Relaxed structures: I41/amd TbPO4(100) on Fm-3m ZrO2(111)

1 cell of TbPO4(100) on 4 of ZrO2(111), with [001] along [1-21]; the film is strained by +4.4% and +3.0% in the plane and −1.4% along its normal. The learned potential PET-MAD placed the film on the substrate, for up to three pairs of terminations. DFT then relaxed up to 6 Å on each side of the interface, with the rest of the substrate held and the rest of the film rigid, and the same atoms of each slab alone.

The interface (104 O, 12 P, 12 Tb and 28 Zr atoms), relaxed in r2SCAN+rVV10:
156
Lattice="0 6.2226 0 -7.1852 0 0 0 0 53.76" pbc="T T F"
O -7.182 2.074 6.971
O -3.59 2.074 6.971
O -5.386 5.186 6.971
O -1.793 5.186 6.971
Zr -5.391 3.103 7.765
Zr -1.798 3.103 7.765
Zr -3.594 6.214 7.765
Zr -0.002 6.214 7.765
O -5.387 1.035 8.505
O -1.794 1.035 8.505
O -7.183 4.146 8.505
O -3.591 4.146 8.505
O -5.388 3.109 9.912
O -1.796 3.109 9.912
O -7.184 6.221 9.912
O -3.592 6.221 9.912
Zr -5.393 1.035 10.658
Zr -1.801 1.035 10.658
Zr -3.597 4.146 10.658
Zr -0.004 4.146 10.658
O -7.184 2.072 11.387
O -3.592 2.072 11.387
O -5.388 5.184 11.387
O -1.796 5.184 11.387
O -5.389 1.037 12.857
O -1.796 1.037 12.857
O -3.593 4.148 12.857
O 0 4.148 12.857
Zr -3.593 2.074 13.59
Zr 0 2.074 13.59
Zr -5.389 5.186 13.59
Zr -1.796 5.186 13.59
O -3.593 0 14.324
O 0 0 14.324
O -5.389 3.111 14.324
O -1.796 3.111 14.324
O -3.593 2.074 15.79
O 0 2.074 15.79
O -5.389 5.186 15.79
O -1.796 5.186 15.79
Zr -3.593 0 16.524
Zr 0 0 16.524
Zr -5.389 3.111 16.524
Zr -1.796 3.111 16.524
O -5.389 1.037 17.257
O -1.796 1.037 17.257
O -3.593 4.148 17.257
O 0 4.148 17.257
O -3.593 0 18.724
O 0 0 18.724
O -5.389 3.111 18.724
O -1.796 3.111 18.724
Zr -5.389 1.037 19.457
Zr -1.796 1.037 19.457
Zr -3.593 4.148 19.457
Zr 0 4.148 19.457
O -3.593 2.074 20.19
O 0 2.074 20.19
O -5.389 5.186 20.19
O -1.796 5.186 20.19
O -3.594 4.139 21.646
O 0 4.141 21.636
O -5.425 1.044 21.682
O -1.76 1.045 21.681
Zr -3.593 2.076 22.341
Zr 0 2.115 22.375
Zr -5.375 5.182 22.433
Zr -1.81 5.183 22.43
O -3.591 0.002 23.079
O -5.399 3.153 23.117
O -1.788 3.157 23.116
O 0 6.096 23.254
O -3.591 2.098 24.432
O -0.004 2.111 24.492
O -5.206 5.11 24.737
O -1.972 5.114 24.743
Zr -3.595 0.23 25.328
Zr -5.392 3.094 25.282
Zr -1.797 3.095 25.28
Zr -0.007 0.114 25.412
O -5.441 1.109 25.898
O -1.746 1.112 25.906
O -7.183 3.928 26.311
O -3.594 3.32 26.528
O -3.595 0.174 27.477
O -7.183 0.049 27.569
Tb -3.591 2.493 28.645
P -7.183 1.074 28.733
O -5.967 2.029 28.674
O -1.215 2.027 28.677
Tb -7.184 4.173 28.67
O -4.825 4.599 28.801
O -2.357 4.602 28.799
P -3.592 5.532 28.751
O -7.179 0.081 29.918
O -3.594 0.393 29.86
O -3.586 3.089 30.898
O 0 3.524 30.895
Tb -3.589 0.986 32.09
O -5.962 1.575 32.102
O -1.217 1.562 32.094
P -0.002 2.528 32.089
P -3.583 4.099 32.08
O -4.806 5.056 32.084
O -2.37 5.07 32.076
Tb -7.181 5.646 32.105
O -3.565 3.111 33.283
O -0.019 3.527 33.282
O -3.614 0.415 34.298
O -7.156 6.22 34.298
P -7.183 1.002 35.486
O -1.229 1.947 35.486
O -5.976 1.973 35.487
Tb -3.589 2.541 35.486
Tb -7.181 4.095 35.486
O -4.793 4.663 35.486
O -2.354 4.69 35.486
P -3.586 5.635 35.486
O -3.612 0.416 36.674
O -7.157 6.222 36.674
O -3.564 3.109 37.69
O -0.021 3.526 37.69
Tb -3.589 0.983 38.878
O -5.947 1.579 38.878
O -1.2 1.551 38.878
P -7.179 2.524 38.878
P -3.59 4.113 38.877
O -4.822 5.058 38.878
O -2.383 5.084 38.878
Tb -7.182 5.652 38.878
O -3.565 3.111 40.066
O -0.019 3.527 40.066
O -3.614 0.415 41.081
O -7.156 6.22 41.081
P -7.176 0.986 42.278
O -5.96 1.949 42.278
O -1.216 1.936 42.267
Tb -3.588 2.565 42.271
Tb -7.182 4.07 42.27
O -4.811 4.687 42.279
O -2.37 4.699 42.269
P -3.595 5.649 42.278
O -3.592 0.446 43.461
O -7.18 6.19 43.462
O -3.583 3.205 44.44
O -0.002 3.428 44.44
Tb -3.59 1.121 45.608
Tb -7.182 5.509 45.606
O -5.975 1.482 45.723
O -1.202 1.479 45.727
P -7.182 2.481 45.715
P -3.587 4.152 45.716
O -4.794 5.153 45.724
O -2.382 5.155 45.726
O -3.589 3.109 46.818
O -7.18 3.525 46.817

The strained slab of I41/amd TbPO4(100) alone (48 O, 12 P and 12 Tb atoms), relaxed in r2SCAN+rVV10:
72
Lattice="0 6.2226 0 -7.1852 0 0 0 0 33.6" pbc="T T F"
O -3.586 0.409 7.147
O -7.179 6.218 7.147
O -5.972 2.039 8.24
O -1.2 2.038 8.242
O -4.793 4.589 8.24
O -2.38 4.59 8.243
P -7.178 1.036 8.252
P -3.587 5.592 8.253
Tb -3.586 2.405 8.352
Tb -7.179 4.223 8.352
O -7.175 0.1 9.529
O -3.591 0.306 9.529
O -3.584 3.08 10.515
O -7.183 3.549 10.515
Tb -3.588 0.96 11.71
O -5.959 1.587 11.71
O -1.217 1.574 11.701
P -0.001 2.536 11.704
P -3.581 4.093 11.703
O -4.808 5.042 11.71
O -2.365 5.055 11.701
Tb -7.18 5.668 11.71
O -3.564 3.106 12.901
O -0.018 3.523 12.901
O -3.613 0.411 13.916
O -7.155 6.216 13.916
P -7.181 0.998 15.104
O -1.228 1.943 15.104
O -5.975 1.969 15.105
Tb -3.588 2.537 15.104
Tb -7.18 4.09 15.105
O -4.792 4.659 15.104
O -2.353 4.686 15.104
P -3.585 5.631 15.105
O -3.611 0.412 16.292
O -7.156 6.218 16.293
O -3.562 3.105 17.308
O -0.02 3.522 17.308
Tb -3.587 0.979 18.496
O -1.199 1.547 18.496
O -5.946 1.575 18.496
P -7.178 2.52 18.496
P -3.589 4.109 18.496
O -4.821 5.054 18.496
O -2.382 5.08 18.497
Tb -7.181 5.648 18.496
O -3.564 3.106 19.684
O -0.018 3.523 19.684
O -3.613 0.411 20.7
O -7.155 6.216 20.7
P -7.174 0.982 21.896
O -5.959 1.945 21.896
O -1.215 1.932 21.886
Tb -3.587 2.561 21.889
Tb -7.181 4.066 21.888
O -4.809 4.683 21.897
O -2.369 4.695 21.887
P -3.594 5.645 21.896
O -3.591 0.442 23.08
O -7.179 6.186 23.08
O -3.582 3.201 24.058
O 0 3.424 24.058
Tb -3.588 1.117 25.226
Tb -7.181 5.505 25.225
O -5.974 1.478 25.342
O -1.201 1.475 25.345
P -7.181 2.477 25.334
P -3.586 4.147 25.334
O -4.793 5.149 25.342
O -2.381 5.151 25.345
O -3.588 3.105 26.437
O -7.179 3.521 26.436
